Relaxed structures: P63/mmc Li3As(0001) on F-43m GaP(110)

5 cells of Li3As(0001) on 4 of GaP(110), with [1-100] along [1-10]; the film is strained by +2.1% and +0.1% in the plane and +0.1% along its normal. The learned potential PET-MAD placed the film on the substrate, for up to three pairs of terminations. DFT then relaxed up to 6 Å on each side of the interface, with the rest of the substrate held and the rest of the film rigid, and the same atoms of each slab alone.

The interface (30 As, 40 Ga, 90 Li and 40 P atoms), relaxed in r2SCAN+rVV10:
200
Lattice="-7.6854 0 0 -3.8427 -10.8689 0 0 0 56" pbc="T T F"
P -7.692 -9.667 7.427
P -3.849 -9.667 7.427
P -7.692 -4.232 7.427
P -3.849 -4.232 7.427
Ga -9.613 -8.53 8.027
Ga -5.77 -8.53 8.027
Ga -5.77 -3.096 8.027
Ga -1.927 -3.096 8.027
Ga -7.686 -5.433 9.477
Ga -3.843 -5.433 9.477
Ga -3.843 0.001 9.477
Ga 0 0.001 9.477
P -9.609 -6.791 9.563
P -5.766 -6.791 9.563
P -5.766 -1.357 9.563
P -1.924 -1.357 9.563
P -7.686 -9.533 11.454
P -3.843 -9.533 11.454
Ga -9.606 -8.165 11.491
Ga -5.763 -8.165 11.491
P -7.686 -4.099 11.454
P -3.843 -4.099 11.454
Ga -5.763 -2.731 11.491
Ga -1.92 -2.731 11.491
P -9.607 -6.793 13.39
P -5.764 -6.793 13.39
Ga -7.685 -5.434 13.39
Ga -3.843 -5.434 13.39
P -5.764 -1.359 13.39
P -1.921 -1.359 13.39
Ga -3.843 0 13.39
Ga 0 0 13.39
P -7.685 -9.51 15.312
P -3.843 -9.51 15.312
Ga -9.607 -8.152 15.312
Ga -5.764 -8.152 15.312
P -7.685 -4.076 15.312
P -3.843 -4.076 15.312
Ga -5.764 -2.717 15.312
Ga -1.921 -2.717 15.312
P -9.607 -6.793 17.233
P -5.764 -6.793 17.233
Ga -7.685 -5.434 17.233
Ga -3.843 -5.434 17.233
P -5.764 -1.359 17.233
P -1.921 -1.359 17.233
Ga -3.843 0 17.233
Ga 0 0 17.233
P -7.685 -9.51 19.154
P -3.843 -9.51 19.154
Ga -9.607 -8.152 19.154
Ga -5.764 -8.152 19.154
P -7.685 -4.076 19.154
P -3.843 -4.076 19.154
Ga -5.764 -2.717 19.154
Ga -1.921 -2.717 19.154
Ga -3.837 -5.455 21.05
Ga -0.01 -0.018 21.045
Ga -7.682 -10.851 21.128
P -9.59 -6.791 21.058
P -5.782 -6.781 21.08
Ga -7.693 -5.403 21.129
P -5.762 -1.35 21.055
P -1.927 -1.37 21.089
P -3.855 -9.451 22.934
Ga -5.784 -2.735 22.947
Ga -9.573 -8.148 22.973
Ga -5.81 -8.126 23.012
P -3.84 -4.048 22.951
Ga -1.893 -2.705 23.038
P -7.686 -9.539 23.118
P -7.68 -4.102 23.13
Ga -7.684 -0.322 24.43
Ga -3.874 -5.749 24.485
P -9.627 -6.868 24.921
P -5.779 -1.476 24.883
P -1.927 -1.429 25.023
P -5.76 -6.947 25.056
Ga -7.692 -5.594 25.09
Ga -3.876 -0.018 25.137
Li -7.864 -2.775 26.365
Li -9.36 -8.286 26.776
Li -4.955 -9.989 26.93
Li -5.375 -5.128 26.875
Li -5.301 -1.633 27.143
Li -2.591 -5.655 27.427
Li -6.291 -7.71 27.501
As -7.63 -10.078 27.559
Li -2.446 -1.514 27.586
As -7.722 -5.437 27.754
As -3.911 -3.545 28.207
As -3.761 -7.939 28.277
As -7.612 -1.261 28.348
Li -10.134 -10.077 28.366
Li -6.41 -3.471 28.724
Li -1.401 -3.461 29.143
Li -9.1 -7.491 29.307
Li -4.894 -10.031 29.441
Li -4.654 -5.776 29.383
Li -4.913 -1.373 29.46
Li -7.573 -9.925 30.651
Li -7.508 -5.582 30.657
Li -3.731 -3.51 30.738
Li -3.746 -7.904 30.786
Li -7.595 -1.331 30.791
Li -10.103 -9.989 31.977
As -4.969 -9.991 31.976
As -8.811 -7.817 31.976
Li -6.26 -7.815 31.977
As -4.969 -5.643 31.976
Li -2.418 -5.642 31.977
As -8.811 -3.47 31.976
Li -6.26 -3.468 31.977
As -4.969 -1.296 31.976
Li -2.418 -1.294 31.977
Li -7.553 -9.99 33.266
Li -3.71 -7.816 33.266
Li -7.553 -5.643 33.266
Li -3.71 -3.469 33.266
Li -7.553 -1.295 33.266
Li -4.99 -9.991 34.564
Li -8.832 -7.818 34.564
Li -4.99 -5.644 34.564
Li -8.832 -3.47 34.564
Li -4.99 -1.296 34.564
Li -10.123 -9.991 35.854
As -7.571 -9.989 35.854
Li -6.28 -7.817 35.854
As -3.729 -7.815 35.854
As -7.571 -5.641 35.854
Li -2.438 -5.643 35.854
Li -6.28 -3.469 35.854
As -3.729 -3.468 35.854
As -7.571 -1.294 35.854
Li -2.438 -1.296 35.854
Li -4.989 -9.99 37.144
Li -8.832 -7.816 37.144
Li -4.989 -5.642 37.144
Li -8.832 -3.469 37.144
Li -4.989 -1.295 37.144
Li -7.553 -9.99 38.444
Li -3.71 -7.816 38.444
Li -7.553 -5.642 38.444
Li -3.71 -3.469 38.444
Li -7.553 -1.295 38.444
Li -10.103 -9.989 39.733
As -4.969 -9.991 39.732
As -8.811 -7.817 39.732
Li -6.26 -7.815 39.733
As -4.969 -5.643 39.732
Li -2.418 -5.642 39.733
As -8.811 -3.47 39.732
Li -6.26 -3.468 39.733
As -4.969 -1.296 39.732
Li -2.418 -1.294 39.733
Li -7.553 -9.99 41.022
Li -3.71 -7.816 41.022
Li -7.553 -5.643 41.022
Li -3.71 -3.469 41.022
Li -7.553 -1.295 41.022
Li -4.99 -9.991 42.32
Li -8.832 -7.818 42.32
Li -4.99 -5.644 42.32
Li -8.832 -3.47 42.32
Li -4.99 -1.296 42.32
Li -10.123 -9.991 43.609
As -7.571 -9.989 43.61
Li -6.28 -7.817 43.609
As -3.729 -7.815 43.61
As -7.571 -5.641 43.61
Li -2.438 -5.643 43.609
Li -6.28 -3.469 43.609
As -3.729 -3.468 43.61
As -7.571 -1.294 43.61
Li -2.438 -1.296 43.609
Li -4.988 -9.99 44.894
Li -8.83 -7.816 44.894
Li -4.988 -5.642 44.894
Li -8.83 -3.468 44.894
Li -4.988 -1.295 44.894
Li -7.553 -9.992 46.146
Li -3.71 -7.818 46.146
Li -7.552 -5.644 46.146
Li -3.71 -3.471 46.146
Li -7.553 -1.297 46.146
Li -10.091 -9.991 47.38
Li -6.248 -7.817 47.38
Li -2.405 -5.643 47.38
Li -6.248 -3.469 47.38
Li -2.405 -1.296 47.38
As -4.957 -9.992 47.499
As -8.8 -7.819 47.499
As -4.957 -5.645 47.499
As -8.8 -3.471 47.499
As -4.957 -1.297 47.499
Li -7.547 -9.991 48.639
Li -3.704 -7.817 48.639
Li -7.547 -5.643 48.639
Li -3.704 -3.47 48.639
Li -7.547 -1.296 48.639

The strained slab of P63/mmc Li3As(0001) alone (30 As and 90 Li atoms), relaxed in r2SCAN+rVV10:
120
Lattice="-7.6854 0 0 -3.8427 -10.8689 0 0 0 35.84" pbc="T T F"
Li -4.999 -9.976 7.067
Li -8.842 -7.802 7.067
Li -4.999 -5.628 7.067
Li -8.842 -3.454 7.067
Li -4.999 -1.28 7.067
As -7.585 -9.976 8.212
As -3.742 -7.802 8.212
As -7.585 -5.628 8.212
As -3.742 -3.455 8.212
As -7.585 -1.281 8.212
Li -10.137 -9.976 8.33
Li -6.294 -7.802 8.33
Li -2.452 -5.628 8.33
Li -6.294 -3.454 8.33
Li -2.452 -1.28 8.33
Li -4.995 -9.975 9.573
Li -8.838 -7.801 9.573
Li -4.995 -5.628 9.573
Li -8.838 -3.454 9.573
Li -4.995 -1.28 9.573
Li -7.559 -9.973 10.826
Li -3.716 -7.799 10.826
Li -7.559 -5.626 10.826
Li -3.716 -3.452 10.826
Li -7.559 -1.278 10.826
Li -10.105 -9.971 12.111
As -4.971 -9.972 12.11
As -8.813 -7.799 12.11
Li -6.262 -7.797 12.111
As -4.971 -5.625 12.11
Li -2.42 -5.623 12.111
As -8.813 -3.451 12.11
Li -6.262 -3.449 12.111
As -4.971 -1.277 12.11
Li -2.42 -1.276 12.111
Li -7.555 -9.972 13.4
Li -3.712 -7.798 13.4
Li -7.555 -5.624 13.4
Li -3.712 -3.45 13.4
Li -7.555 -1.277 13.4
Li -4.992 -9.973 14.698
Li -8.834 -7.799 14.698
Li -4.992 -5.625 14.698
Li -8.834 -3.452 14.698
Li -4.992 -1.278 14.698
Li -10.125 -9.972 15.987
As -7.573 -9.97 15.988
Li -6.282 -7.798 15.987
As -3.731 -7.797 15.988
As -7.573 -5.623 15.988
Li -2.44 -5.625 15.987
Li -6.282 -3.451 15.987
As -3.731 -3.449 15.988
As -7.573 -1.275 15.988
Li -2.44 -1.277 15.987
Li -4.991 -9.971 17.277
Li -8.834 -7.798 17.277
Li -4.991 -5.624 17.277
Li -8.834 -3.45 17.277
Li -4.991 -1.276 17.277
Li -7.554 -9.971 18.578
Li -3.712 -7.798 18.578
Li -7.554 -5.624 18.578
Li -3.712 -3.45 18.578
Li -7.555 -1.276 18.578
Li -10.105 -9.971 19.866
As -4.971 -9.972 19.866
As -8.813 -7.799 19.866
Li -6.262 -7.797 19.866
As -4.971 -5.625 19.866
Li -2.42 -5.623 19.866
As -8.813 -3.451 19.866
Li -6.262 -3.449 19.866
As -4.971 -1.277 19.866
Li -2.42 -1.276 19.866
Li -7.555 -9.972 21.155
Li -3.712 -7.798 21.155
Li -7.555 -5.624 21.155
Li -3.712 -3.45 21.155
Li -7.555 -1.277 21.155
Li -4.992 -9.973 22.454
Li -8.834 -7.799 22.454
Li -4.992 -5.625 22.454
Li -8.834 -3.452 22.454
Li -4.992 -1.278 22.454
Li -10.125 -9.972 23.743
As -7.573 -9.97 23.744
Li -6.282 -7.798 23.743
As -3.731 -7.797 23.744
As -7.573 -5.623 23.744
Li -2.44 -5.625 23.743
Li -6.282 -3.451 23.743
As -3.731 -3.449 23.744
As -7.573 -1.275 23.744
Li -2.44 -1.277 23.743
Li -4.99 -9.971 25.028
Li -8.832 -7.797 25.028
Li -4.99 -5.624 25.028
Li -8.832 -3.45 25.028
Li -4.99 -1.276 25.028
Li -7.554 -9.973 26.28
Li -3.712 -7.8 26.28
Li -7.555 -5.626 26.28
Li -3.712 -3.452 26.28
Li -7.554 -1.278 26.28
Li -10.093 -9.972 27.514
Li -6.25 -7.798 27.514
Li -2.407 -5.625 27.514
Li -6.25 -3.451 27.514
Li -2.407 -1.277 27.514
As -4.959 -9.974 27.633
As -8.802 -7.8 27.633
As -4.959 -5.626 27.633
As -8.802 -3.453 27.633
As -4.959 -1.279 27.633
Li -7.549 -9.972 28.773
Li -3.706 -7.798 28.773
Li -7.549 -5.625 28.773
Li -3.706 -3.451 28.773
Li -7.549 -1.277 28.773
